Relaxed structures from a DFT study of an O vacancy near the interface of amorphous HfO2 on amorphous SiO2

They can include metastable forms and reference structures, such as a clean host or a free molecule. Learned potentials proposed many of the starting structures, and made any amorphous part.

A reaction's end (H2Hf40O149Si35), relaxed in r2SCAN:
226
Lattice="11 0 0 0 11 0 0 0 24.3671" pbc="T T T"
O 7 3.679 0.06
Hf 8.043 7.336 0.142
Si 7.97 2.371 0.181
Hf 3.337 10.767 0.209
O 1.216 3.259 0.584
O 0.781 8.737 0.555
O 7.013 1.255 0.937
Hf 4.313 7.584 0.925
O 9.286 2.812 1.065
O 1.657 0.255 1.228
Hf 10.608 4.599 1.172
O 6.23 7.985 1.218
O 9.01 8.672 1.421
Hf 10.832 10.407 1.405
O 8.727 5.798 1.468
Hf 7.254 10.054 1.483
O 4.012 0.881 1.85
O 3.465 9.271 1.882
O 8.988 0.103 1.987
Hf 2.231 2.069 2.084
O 0.669 5.822 2.36
O 4.15 3.358 2.533
O 3.42 6.675 2.507
Hf 5.655 1.937 2.685
O 0.13 1.369 2.8
O 7.368 3.002 2.968
O 0.197 9.06 2.988
O 5.849 10.785 2.952
Hf 9.212 1.864 3.088
O 9.821 4.121 3.228
Hf 7.91 4.953 3.184
Hf 1.599 7.58 3.271
O 7.515 9.103 3.306
Hf 9.311 8.254 3.433
O 1.511 3.396 3.491
Hf 3.775 10.423 3.504
O 5.977 5.477 3.613
Hf 4.019 5.059 3.68
O 2.514 0.897 3.817
O 8.322 6.634 4.299
O 8.171 0.574 4.364
Hf 0.399 4.882 4.408
O 10.916 7.068 4.46
O 2.807 8.703 4.483
O 5.376 1.682 4.633
O 2.179 5.898 4.677
Hf 6.719 10.089 4.877
Hf 1.047 1.794 4.954
O 9.94 2.329 5.099
O 3.917 3.869 5.343
O 9.181 9.038 5.347
O 4.715 10.182 5.277
O 0.239 10.89 5.283
O 7.639 4.417 5.454
O 6.163 8.163 5.473
O 4.501 6.272 5.566
Hf 6.584 6.205 5.676
O 1.332 3.679 6.008
Hf 9.282 0.374 6.053
O 10.208 5.274 6.069
Hf 4.149 8.334 6.106
Hf 4.483 2.187 6.328
Hf 9.901 7.337 6.264
O 2.595 1.306 6.383
Hf 9.071 3.619 6.631
Hf 2.821 5.151 6.614
O 7.306 10.674 6.742
Hf 1.025 10.43 7.048
O 8.391 1.833 7.142
O 8.074 6.792 7.058
O 0.476 8.241 7.118
O 2.833 9.592 7.382
O 3.247 6.991 7.508
O 5.956 2.868 7.66
O 10.033 10.463 7.729
O 4.76 0.68 7.8
Hf 1.498 2.384 7.836
O 3.396 3.567 7.909
O 5.15 8.704 7.937
O 1.245 5.586 7.986
O 10.752 3.216 8.066
O 5.825 5.762 8.077
Hf 6.829 0.979 8.255
O 8.681 4.275 8.553
O 1.165 0.6 8.749
Hf 1.656 7.552 8.678
Hf 7.762 6.055 8.934
Hf 4.178 10.155 8.916
O 9.774 6.589 9.245
Hf 5.085 3.986 9.276
Hf 10.83 4.774 9.303
Hf 4.891 7.289 9.381
H 3.409 1.714 9.52
O 6.227 10.4 9.539
O 8.426 1.19 9.635
O 3.188 8.435 9.704
O 0.475 9.046 9.706
Hf 10.269 10.802 9.71
H 2.773 1.455 9.841
O 3.827 5.699 9.924
O 6.909 7.566 9.887
O 5.838 2.158 10.158
O 6.799 4.621 10.222
O 1.335 3.709 10.36
O 1.083 6.376 10.434
Hf 8.014 2.973 10.537
O 9.109 9.346 10.642
O 9.808 3.818 10.924
Hf 10.447 7.722 10.914
Hf 7.124 9.368 10.985
O 10.824 0.992 11.127
O 3.962 3.639 11.1
O 3.96 10.749 11.141
O 5.106 8.445 11.248
Hf 2.539 5.119 11.451
Hf 4.366 1.775 11.646
Hf 0.266 2.716 11.859
O 8.957 6.723 11.891
Si 4.168 9.438 12.133
O 7.25 10.946 12.157
O 2.395 1.856 12.344
O 7.931 2.462 12.413
O 0.39 7.823 12.609
O 2.862 8.899 12.905
O 1.039 4.42 13.001
O 3.446 6.005 12.998
O 7.243 8.273 12.981
Si 7.11 1.245 13.094
O 5.542 1.721 13.152
Si 8.38 7.114 13.324
O 5.173 9.83 13.381
Si 1.799 1.48 13.839
O 0.305 2.048 13.764
O 7.691 5.912 14.148
Si 6.124 8.75 14.125
O 1.784 10.913 14.074
Si 0.058 7.595 14.161
O 9.629 4.199 14.265
O 9.453 7.844 14.306
Si 2.256 9.421 14.337
Si 4.293 6.111 14.36
O 5.322 7.389 14.388
Si 0.23 4.57 14.453
O 7.633 0.929 14.585
O 5.038 4.674 14.572
O 0.394 6.147 14.744
O 2.795 2.181 14.882
O 0.991 8.639 14.946
Si 8.383 4.808 15.126
O 7.02 9.44 15.284
O 3.391 9.38 15.485
O 7.2 3.839 15.696
O 0.673 3.877 15.845
O 3.465 6.349 15.752
Si 7.733 10.854 15.767
Si 5.586 3.943 15.922
O 4.952 2.477 16.228
O 9.272 10.831 16.296
Si 3.405 2.026 16.37
O 9.08 5.506 16.403
O 3.124 0.545 16.917
O 0.344 1.418 16.871
Si 3.389 9.969 16.991
O 6.903 0.31 17.07
Si 0.907 2.944 17.136
O 5.053 4.832 17.189
Si 4.207 6.227 17.197
O 2.515 2.954 17.36
O 5.35 7.346 17.445
Si 10.06 0.621 17.485
O 4.831 9.838 17.614
O 2.41 9.103 17.937
Si 8.938 5.713 17.99
Si 6.2 10.382 18.173
O 9.183 1.772 18.25
O 7.637 6.545 18.308
O 3.109 6.511 18.354
O 0.184 3.448 18.501
O 10.22 6.522 18.527
O 7.039 9.043 18.542
Si 6.453 7.533 18.614
O 10.435 10.557 18.65
O 8.726 4.303 18.736
Si 2.605 7.915 19.033
Si 9.702 3.078 19.072
O 5.953 0.247 19.494
O 1.21 7.653 19.734
Si 10.684 7.22 19.901
O 5.882 7.145 20.081
Si 9.89 10.18 20.136
O 3.639 8.415 20.193
O 9.851 8.57 20.256
O 8.406 10.753 20.405
Si 7.005 0.499 20.679
O 9.666 2.857 20.688
O 7.193 2.087 20.789
O 10.522 6.147 21.112
Si 4.697 7.574 21.097
O 10.87 10.877 21.222
Si 8.341 2.845 21.631
O 3.902 6.298 21.697
O 7.795 4.317 21.999
O 6.336 10.957 22.034
O 5.386 8.499 22.255
O 0.972 1.872 22.614
O 5.179 4.238 22.64
O 1.044 7.513 22.628
Si 0.414 0.332 22.667
Si 10.688 6.567 22.675
O 2.571 4.118 22.773
Si 3.852 5.151 22.863
O 8.519 2.035 23.042
Si 6.143 9.715 23.017
O 1.727 10.29 22.952
Si 6.666 4.627 23.135
O 9.425 7.418 23.144
Si 1.97 2.801 23.516
O 6.76 6.157 23.553
Si 1.59 8.692 23.556
O 10.814 5.335 23.73
O 7.516 9.312 23.779
O 10.437 0.041 23.89
O 3.188 8.623 23.862
O 3.119 1.795 24.07
O 3.907 5.917 24.279
O 5.298 10.256 24.309

A reaction's end (H2Hf40O149Si35), relaxed in r2SCAN:
226
Lattice="11 0 0 0 11 0 0 0 24.3671" pbc="T T T"
O 7.022 3.701 0.058
Hf 8.034 7.363 0.14
Si 7.963 2.373 0.181
Hf 3.326 10.768 0.229
O 1.194 3.262 0.565
O 0.835 8.728 0.651
O 6.986 1.272 0.928
Hf 4.328 7.6 0.892
O 9.282 2.797 1.073
Hf 10.578 4.597 1.146
O 6.241 8.012 1.201
O 1.652 0.266 1.282
O 9.024 8.718 1.402
Hf 10.812 10.438 1.441
O 8.697 5.836 1.488
Hf 7.237 10.09 1.472
O 3.982 0.904 1.879
O 3.486 9.301 1.868
O 8.965 0.148 1.986
Hf 2.221 2.103 2.072
O 0.629 5.863 2.27
O 4.133 3.382 2.513
O 3.417 6.714 2.45
Hf 5.634 1.964 2.711
O 0.118 1.334 2.885
O 5.821 10.807 2.949
O 7.354 3.02 2.979
O 0.159 9.148 3.04
Hf 9.209 1.878 3.116
O 9.786 4.118 3.221
Hf 7.88 4.983 3.2
Hf 1.587 7.632 3.186
O 7.496 9.118 3.285
O 1.455 3.43 3.397
Hf 9.293 8.271 3.405
Hf 3.714 10.461 3.508
Hf 3.993 5.104 3.648
O 5.96 5.498 3.626
O 2.52 1.009 3.925
Hf 0.362 4.976 4.322
O 8.322 6.65 4.335
O 8.161 0.583 4.376
O 10.888 7.096 4.39
O 2.75 8.749 4.431
O 2.163 5.981 4.554
O 5.347 1.708 4.651
Hf 6.655 10.084 4.846
Hf 1.111 1.963 5.024
O 9.993 2.316 5.163
O 4.662 10.191 5.248
O 3.866 3.88 5.284
O 9.205 9.088 5.303
O 6.12 8.159 5.442
O 7.607 4.404 5.469
O 4.441 6.292 5.534
O 0.274 0.146 5.722
Hf 6.515 6.204 5.734
O 1.262 3.873 5.798
O 10.157 5.289 6.019
Hf 9.192 0.303 6.088
Hf 4.09 8.355 6.104
Hf 9.822 7.307 6.213
Hf 4.453 2.244 6.352
Hf 2.743 5.166 6.548
O 2.439 1.639 6.636
Hf 9.069 3.61 6.558
O 7.225 10.679 6.699
O 8.049 6.797 7.056
O 0.457 8.05 7.095
O 8.4 1.813 7.16
Hf 0.808 10.096 7.305
O 2.747 9.631 7.364
O 3.215 6.988 7.483
O 4.785 0.64 7.685
O 5.92 2.866 7.661
O 9.732 10.227 7.763
O 3.435 3.733 7.856
O 5.099 8.707 7.876
O 0.154 3.061 8.037
O 1.246 5.552 7.965
O 5.85 5.768 7.992
Hf 6.775 0.969 8.238
O 8.849 4.214 8.489
Hf 1.935 2.202 8.557
O 0.676 0.573 8.652
Hf 1.674 7.433 8.746
Hf 7.795 5.998 8.922
Hf 4.111 10.212 8.945
Hf 10.899 4.635 9.22
O 9.802 6.493 9.223
H 2.785 0.584 9.258
Hf 5.01 3.915 9.322
Hf 4.905 7.278 9.291
O 6.202 10.4 9.529
O 8.424 1.162 9.636
H 3.658 2.324 9.638
O 0.445 8.972 9.552
O 3.201 8.417 9.681
Hf 10.047 10.838 9.731
O 6.923 7.534 9.817
O 3.838 5.682 9.926
O 6.841 4.588 10.137
O 5.958 2.164 10.188
O 1.469 3.546 10.308
O 1.1 6.272 10.443
Hf 8.014 2.947 10.558
O 9.076 9.25 10.648
O 9.882 3.722 10.887
Hf 10.426 7.663 10.851
Hf 7.079 9.32 10.971
O 10.791 0.892 11.191
O 5.12 8.385 11.237
O 4.018 10.712 11.167
O 4.106 3.765 11.386
Hf 2.607 5.115 11.542
Hf 4.328 1.788 11.559
Hf 0.304 2.622 11.861
O 8.97 6.637 11.853
Si 4.207 9.4 12.134
O 7.333 10.887 12.136
O 2.378 1.799 12.329
O 7.922 2.434 12.422
O 0.398 7.794 12.539
O 2.885 8.887 12.895
O 1.072 4.365 12.97
O 7.258 8.2 12.959
Si 7.1 1.185 13.059
O 5.523 1.598 13.057
O 3.436 6.059 13.073
Si 8.401 7.047 13.285
O 5.226 9.763 13.378
Si 1.823 1.446 13.848
O 0.331 2.032 13.785
O 7.715 5.852 14.123
Si 0.08 7.553 14.093
Si 6.179 8.699 14.131
O 1.782 10.886 14.099
O 9.654 4.152 14.273
O 9.476 7.785 14.255
Si 2.267 9.391 14.323
Si 0.257 4.523 14.43
Si 4.316 6.106 14.419
O 5.374 7.354 14.457
O 7.609 0.9 14.565
O 5.043 4.658 14.605
O 0.424 6.106 14.677
O 2.831 2.154 14.873
O 1.002 8.589 14.899
Si 8.409 4.775 15.126
O 7.089 9.398 15.272
O 3.396 9.345 15.474
O 7.222 3.82 15.715
Si 7.766 10.832 15.745
O 0.716 3.87 15.837
O 3.487 6.334 15.809
Si 5.608 3.921 15.945
O 4.979 2.45 16.236
O 9.31 10.84 16.265
Si 3.431 1.998 16.366
O 9.101 5.502 16.392
O 3.14 0.517 16.912
O 0.372 1.414 16.864
Si 3.415 9.94 16.974
O 6.953 0.278 17.061
Si 0.938 2.936 17.131
O 5.081 4.801 17.223
Si 4.228 6.192 17.25
O 2.546 2.932 17.355
Si 10.079 0.626 17.468
O 5.36 7.316 17.511
O 4.874 9.818 17.559
O 2.453 9.072 17.936
Si 8.975 5.718 17.979
O 9.201 1.782 18.227
Si 6.223 10.367 18.158
O 7.681 6.554 18.318
O 3.121 6.472 18.401
O 0.214 3.44 18.498
O 10.263 6.526 18.51
O 7.046 9.035 18.579
O 10.444 10.57 18.645
O 8.763 4.312 18.734
Si 6.484 7.518 18.654
Si 2.634 7.898 19.048
Si 9.727 3.077 19.063
O 5.959 0.26 19.46
O 1.234 7.673 19.758
Si 10.705 7.233 19.889
O 5.932 7.124 20.128
Si 9.893 10.187 20.127
O 3.683 8.406 20.191
O 9.855 8.576 20.23
O 8.411 10.766 20.396
Si 7.002 0.505 20.655
O 9.672 2.845 20.68
O 7.193 2.091 20.783
O 10.525 6.167 21.103
Si 4.723 7.562 21.112
O 10.87 10.862 21.232
Si 8.347 2.843 21.624
O 3.907 6.291 21.696
O 7.808 4.319 21.988
O 6.318 10.953 21.999
O 5.388 8.49 22.283
O 0.971 1.861 22.609
O 5.195 4.236 22.636
Si 0.403 0.324 22.677
Si 10.66 6.576 22.669
O 1.02 7.514 22.68
O 2.581 4.112 22.77
Si 3.865 5.144 22.859
O 8.516 2.037 23.041
Si 6.137 9.733 23.009
O 1.708 10.282 22.997
Si 6.683 4.636 23.125
O 9.41 7.446 23.133
Si 1.962 2.8 23.509
O 6.774 6.168 23.539
Si 1.581 8.684 23.607
O 10.751 5.32 23.699
O 7.511 9.35 23.776
O 10.432 0.036 23.906
O 3.187 8.624 23.856
O 3.1 1.8 24.093
O 3.928 5.915 24.27
O 5.284 10.285 24.293

A reaction's end (H2Hf40O149Si35), relaxed in HSE06:
226
Lattice="11 0 0 0 11 0 0 0 24.3671" pbc="T T T"
O 6.982 3.666 0.048
Hf 8.031 7.332 0.134
Si 7.958 2.368 0.174
Hf 3.337 10.769 0.211
O 0.762 8.753 0.532
O 1.196 3.261 0.575
O 7.014 1.256 0.943
Hf 4.303 7.584 0.917
O 9.271 2.818 1.054
O 1.662 0.248 1.233
Hf 10.594 4.609 1.164
O 6.218 7.988 1.199
O 8.988 8.663 1.419
Hf 10.835 10.41 1.392
O 8.721 5.795 1.47
Hf 7.252 10.052 1.481
O 4.011 0.888 1.851
O 3.487 9.282 1.871
O 8.99 0.096 1.976
Hf 2.226 2.069 2.074
O 0.663 5.817 2.365
O 4.149 3.367 2.54
O 3.413 6.678 2.504
Hf 5.648 1.942 2.689
O 0.124 1.367 2.789
O 7.366 3 2.969
O 0.192 9.045 2.967
O 5.85 10.793 2.953
Hf 9.209 1.859 3.074
O 9.819 4.117 3.214
Hf 7.911 4.944 3.19
Hf 1.595 7.574 3.281
O 7.51 9.107 3.303
Hf 9.307 8.26 3.429
O 1.502 3.388 3.487
Hf 3.772 10.43 3.499
O 5.981 5.481 3.616
Hf 4.022 5.066 3.683
O 2.505 0.9 3.806
O 8.317 6.64 4.29
O 8.18 0.57 4.36
Hf 0.397 4.878 4.392
O 10.913 7.07 4.455
O 2.809 8.707 4.473
O 5.358 1.687 4.632
O 2.177 5.896 4.674
Hf 1.04 1.79 4.944
Hf 6.721 10.093 4.873
O 9.936 2.334 5.087
O 9.178 9.028 5.344
O 4.716 10.175 5.263
O 0.23 10.893 5.28
O 3.922 3.887 5.35
O 7.652 4.428 5.445
O 6.164 8.172 5.482
O 4.504 6.283 5.563
Hf 6.594 6.218 5.656
O 1.332 3.684 5.999
Hf 9.277 0.394 6.056
O 10.214 5.277 6.052
Hf 4.15 8.34 6.107
Hf 4.476 2.199 6.331
Hf 9.898 7.335 6.258
O 2.596 1.317 6.371
Hf 9.084 3.63 6.632
Hf 2.817 5.157 6.613
O 7.311 10.694 6.732
Hf 1.014 10.434 7.044
O 8.384 1.852 7.137
O 8.076 6.777 7.058
O 0.466 8.247 7.117
O 2.821 9.59 7.384
O 3.251 6.991 7.511
O 5.943 2.872 7.67
O 10.033 10.479 7.73
O 4.757 0.685 7.796
Hf 1.483 2.384 7.816
O 3.388 3.575 7.904
O 5.14 8.712 7.936
O 1.242 5.605 7.982
O 10.757 3.237 8.074
O 5.817 5.765 8.108
Hf 6.823 0.988 8.251
O 8.689 4.289 8.551
O 1.166 0.606 8.742
Hf 1.659 7.569 8.67
Hf 7.759 6.055 8.94
Hf 4.175 10.162 8.915
Hf 5.081 3.993 9.289
Hf 10.84 4.793 9.313
O 9.772 6.595 9.259
Hf 4.889 7.296 9.379
H 3.397 1.725 9.534
O 6.22 10.409 9.533
O 8.417 1.197 9.627
O 3.191 8.447 9.7
O 0.473 9.056 9.705
Hf 10.274 10.816 9.711
H 2.769 1.452 9.859
O 3.834 5.71 9.95
O 6.902 7.576 9.88
O 5.826 2.17 10.168
O 6.805 4.617 10.223
O 1.336 3.745 10.392
O 1.087 6.395 10.426
Hf 8.02 2.975 10.537
O 9.114 9.359 10.64
O 9.811 3.819 10.92
Hf 10.451 7.734 10.915
Hf 7.124 9.374 10.975
O 10.826 1.015 11.118
O 3.953 3.646 11.114
O 5.104 8.465 11.244
O 3.964 10.765 11.151
Hf 2.545 5.14 11.467
Hf 4.366 1.787 11.665
Hf 0.271 2.732 11.868
O 8.953 6.732 11.873
Si 4.171 9.452 12.138
O 7.252 10.94 12.157
O 2.395 1.859 12.374
O 7.946 2.45 12.406
O 0.394 7.784 12.615
O 2.859 8.926 12.906
O 1.027 4.432 13.019
O 3.449 6.01 13.028
O 7.242 8.267 12.965
Si 7.124 1.24 13.091
O 5.562 1.72 13.151
Si 8.377 7.107 13.306
O 5.176 9.826 13.386
O 0.302 2.088 13.781
Si 1.772 1.466 13.852
O 1.665 10.896 14.03
O 7.689 5.898 14.114
Si 6.138 8.75 14.116
Si 0.052 7.57 14.165
O 9.622 4.199 14.318
O 9.45 7.828 14.29
Si 2.214 9.437 14.325
Si 4.305 6.121 14.382
O 5.335 7.396 14.395
Si 0.226 4.555 14.477
O 7.658 0.924 14.577
O 5.038 4.681 14.593
O 0.379 6.133 14.772
O 2.789 2.082 14.922
O 0.987 8.613 14.945
Si 8.367 4.831 15.138
O 7.052 9.436 15.258
O 3.341 9.463 15.474
O 7.196 3.852 15.707
O 3.503 6.369 15.784
Si 7.76 10.845 15.751
O 0.679 3.872 15.869
Si 5.585 3.936 15.933
O 4.956 2.468 16.218
O 9.296 10.826 16.285
Si 3.42 2.007 16.404
O 9.005 5.593 16.406
O 0.369 1.406 16.872
O 3.179 0.554 17.032
Si 3.402 9.972 17.002
O 6.923 0.282 17.054
Si 0.924 2.93 17.15
O 5.043 4.795 17.21
Si 4.247 6.214 17.222
O 2.53 2.957 17.365
Si 10.084 0.609 17.476
O 5.438 7.277 17.462
O 4.871 9.768 17.543
Si 8.959 5.716 18.004
O 2.437 9.101 17.951
Si 6.212 10.346 18.141
O 9.205 1.752 18.241
O 3.162 6.526 18.378
O 0.212 3.409 18.526
O 7.702 6.538 18.477
O 10.268 6.491 18.519
O 7.057 9.026 18.545
O 10.458 10.547 18.639
O 8.761 4.273 18.677
Si 6.489 7.516 18.662
Si 2.628 7.918 19.047
Si 9.717 3.055 19.065
O 5.951 0.218 19.455
O 1.232 7.634 19.731
Si 10.707 7.209 19.892
O 5.874 7.164 20.113
Si 9.903 10.172 20.119
O 3.636 8.428 20.221
O 9.878 8.563 20.231
O 8.414 10.736 20.372
Si 7.004 0.464 20.641
O 9.64 2.85 20.679
O 7.181 2.05 20.774
O 10.527 6.151 21.111
Si 4.684 7.574 21.12
O 10.866 10.875 21.215
Si 8.314 2.823 21.617
O 3.886 6.292 21.696
O 7.758 4.29 21.977
O 6.335 10.905 21.986
O 5.367 8.473 22.297
O 0.981 1.873 22.598
O 5.16 4.234 22.639
O 1.03 7.531 22.619
Si 0.419 0.337 22.653
Si 10.68 6.581 22.67
O 2.562 4.117 22.775
Si 3.839 5.149 22.861
O 1.73 10.297 22.94
O 8.496 2.029 23.034
Si 6.138 9.705 23.012
Si 6.65 4.612 23.125
O 9.408 7.418 23.131
Si 1.958 2.804 23.517
Si 1.579 8.707 23.544
O 6.764 6.135 23.551
O 10.81 5.359 23.732
O 7.506 9.31 23.779
O 10.449 0.057 23.881
O 3.17 8.632 23.87
O 3.098 1.807 24.095
O 3.897 5.919 24.271
O 5.295 10.282 24.284

A reaction's end (H2Hf40O149Si35), relaxed in HSE06:
226
Lattice="11 0 0 0 11 0 0 0 24.3671" pbc="T T T"
O 7.003 3.687 0.05
Hf 8.022 7.357 0.135
Si 7.953 2.37 0.178
Hf 3.326 10.771 0.228
O 1.177 3.263 0.559
O 0.817 8.747 0.625
O 6.986 1.271 0.935
Hf 4.318 7.6 0.884
O 9.268 2.802 1.065
Hf 10.564 4.606 1.139
O 6.23 8.015 1.188
O 1.659 0.259 1.289
O 9 8.708 1.402
Hf 10.817 10.441 1.43
O 8.692 5.832 1.491
Hf 7.236 10.086 1.472
O 3.981 0.909 1.879
O 3.502 9.309 1.856
O 8.967 0.14 1.977
Hf 2.218 2.102 2.066
O 0.626 5.854 2.274
O 3.412 6.714 2.446
O 4.132 3.388 2.523
Hf 5.628 1.966 2.716
O 0.111 1.325 2.876
O 5.818 10.811 2.949
O 7.351 3.018 2.98
O 0.155 9.13 3.019
Hf 9.207 1.872 3.103
O 9.784 4.113 3.212
Hf 7.88 4.976 3.208
Hf 1.584 7.62 3.196
O 7.493 9.125 3.287
O 1.445 3.417 3.396
Hf 9.288 8.276 3.404
Hf 3.709 10.463 3.501
O 5.965 5.506 3.63
Hf 3.999 5.11 3.654
O 2.514 1.009 3.917
Hf 0.364 4.966 4.31
O 8.32 6.657 4.333
O 8.166 0.581 4.371
O 10.886 7.091 4.384
O 2.75 8.749 4.42
O 2.164 5.975 4.553
O 5.335 1.705 4.653
Hf 6.65 10.092 4.843
Hf 1.11 1.96 5.021
O 9.991 2.317 5.158
O 4.657 10.183 5.236
O 3.875 3.89 5.291
O 9.216 9.082 5.303
O 6.117 8.168 5.449
O 7.611 4.414 5.456
O 4.444 6.3 5.53
O 0.272 0.156 5.737
Hf 6.521 6.219 5.724
O 1.265 3.871 5.791
O 10.159 5.283 6.001
Hf 9.189 0.311 6.088
Hf 4.088 8.358 6.105
Hf 9.824 7.299 6.202
Hf 4.451 2.248 6.356
Hf 9.066 3.616 6.548
Hf 2.742 5.162 6.547
O 2.441 1.645 6.636
O 7.23 10.691 6.69
O 8.057 6.785 7.053
O 0.448 8.055 7.094
O 8.398 1.823 7.155
Hf 0.798 10.098 7.316
O 2.736 9.617 7.37
O 3.22 6.981 7.481
O 4.788 0.641 7.685
O 5.917 2.864 7.666
O 9.735 10.253 7.77
O 3.437 3.733 7.861
O 5.092 8.708 7.874
O 1.244 5.562 7.959
O 5.854 5.77 8.006
O 0.171 3.066 8.052
Hf 6.774 0.971 8.236
O 8.866 4.23 8.474
Hf 1.94 2.207 8.557
O 0.688 0.573 8.668
Hf 1.679 7.439 8.735
Hf 7.799 5.998 8.923
Hf 4.111 10.21 8.943
Hf 10.906 4.644 9.224
O 9.804 6.494 9.237
H 2.791 0.586 9.259
Hf 5.018 3.917 9.326
Hf 4.908 7.278 9.288
O 0.448 8.973 9.546
O 6.2 10.403 9.525
O 8.422 1.166 9.633
H 3.664 2.323 9.644
O 3.208 8.414 9.679
Hf 10.052 10.853 9.739
O 6.92 7.537 9.812
O 3.852 5.683 9.938
O 6.857 4.583 10.132
O 5.961 2.173 10.193
O 1.474 3.557 10.32
O 1.108 6.278 10.433
Hf 8.017 2.941 10.567
O 9.085 9.258 10.644
O 9.886 3.719 10.88
Hf 10.433 7.669 10.851
Hf 7.083 9.319 10.963
O 10.785 0.908 11.201
O 5.122 8.4 11.234
O 4.02 10.718 11.172
O 4.106 3.764 11.387
Hf 2.616 5.123 11.547
Hf 4.329 1.792 11.569
O 8.971 6.646 11.842
Hf 0.313 2.634 11.865
Si 4.211 9.408 12.138
O 7.335 10.88 12.132
O 2.381 1.802 12.351
O 7.93 2.422 12.423
O 0.404 7.766 12.542
O 7.262 8.195 12.949
O 2.887 8.907 12.899
O 1.067 4.374 12.977
Si 7.108 1.175 13.056
O 5.536 1.592 13.054
O 3.447 6.054 13.086
Si 8.404 7.042 13.274
O 5.231 9.757 13.382
O 0.336 2.069 13.799
Si 1.808 1.439 13.859
O 7.72 5.842 14.099
Si 0.081 7.533 14.093
Si 6.191 8.695 14.123
O 1.704 10.876 14.071
O 9.479 7.773 14.244
O 9.653 4.151 14.314
Si 2.241 9.404 14.316
Si 0.258 4.508 14.444
Si 4.329 6.109 14.427
O 5.387 7.355 14.455
O 7.625 0.888 14.557
O 5.046 4.66 14.618
O 0.418 6.092 14.69
O 2.832 2.09 14.901
O 1.002 8.57 14.896
Si 8.4 4.791 15.135
O 7.112 9.39 15.254
O 3.362 9.401 15.471
O 7.221 3.831 15.722
Si 7.782 10.821 15.734
O 3.519 6.347 15.824
O 0.724 3.868 15.854
Si 5.61 3.918 15.953
O 4.982 2.448 16.234
O 9.321 10.837 16.263
Si 3.442 1.986 16.392
O 9.05 5.562 16.395
O 0.384 1.409 16.864
O 6.956 0.254 17.044
O 3.178 0.524 16.988
Si 3.421 9.943 16.986
Si 0.949 2.927 17.141
O 5.076 4.779 17.235
Si 4.258 6.186 17.261
O 2.554 2.932 17.361
Si 10.093 0.62 17.463
O 5.424 7.271 17.518
O 4.892 9.769 17.526
O 2.466 9.073 17.948
Si 8.989 5.722 17.99
Si 6.228 10.342 18.136
O 9.215 1.77 18.223
O 3.159 6.486 18.409
O 7.727 6.551 18.437
O 0.231 3.412 18.515
O 10.294 6.507 18.506
O 7.058 9.025 18.577
O 10.46 10.567 18.639
O 8.788 4.293 18.694
Si 6.508 7.508 18.685
Si 9.736 3.062 19.059
Si 2.648 7.899 19.055
O 5.963 0.242 19.432
O 1.25 7.653 19.753
Si 10.72 7.226 19.882
O 5.926 7.143 20.148
Si 9.904 10.183 20.116
O 3.678 8.412 20.209
O 9.881 8.574 20.214
O 8.418 10.752 20.375
Si 7.003 0.478 20.63
O 9.65 2.842 20.674
O 7.184 2.062 20.777
O 10.527 6.172 21.103
Si 4.712 7.561 21.125
O 10.868 10.865 21.227
Si 8.326 2.827 21.616
O 3.898 6.284 21.691
O 7.778 4.298 21.976
O 6.317 10.908 21.961
O 5.371 8.469 22.312
O 0.981 1.865 22.595
O 5.179 4.232 22.636
Si 0.41 0.332 22.666
Si 10.652 6.589 22.666
O 1.005 7.534 22.67
O 2.574 4.111 22.773
Si 3.854 5.142 22.857
O 8.498 2.033 23.037
Si 6.13 9.723 23.004
O 1.712 10.291 22.984
Si 6.668 4.622 23.121
O 9.394 7.445 23.124
Si 1.952 2.804 23.51
O 6.774 6.147 23.543
Si 1.571 8.7 23.593
O 10.75 5.343 23.702
O 7.5 9.345 23.776
O 10.448 0.053 23.899
O 3.171 8.633 23.861
O 3.081 1.81 24.115
O 3.918 5.919 24.261
O 5.279 10.304 24.27
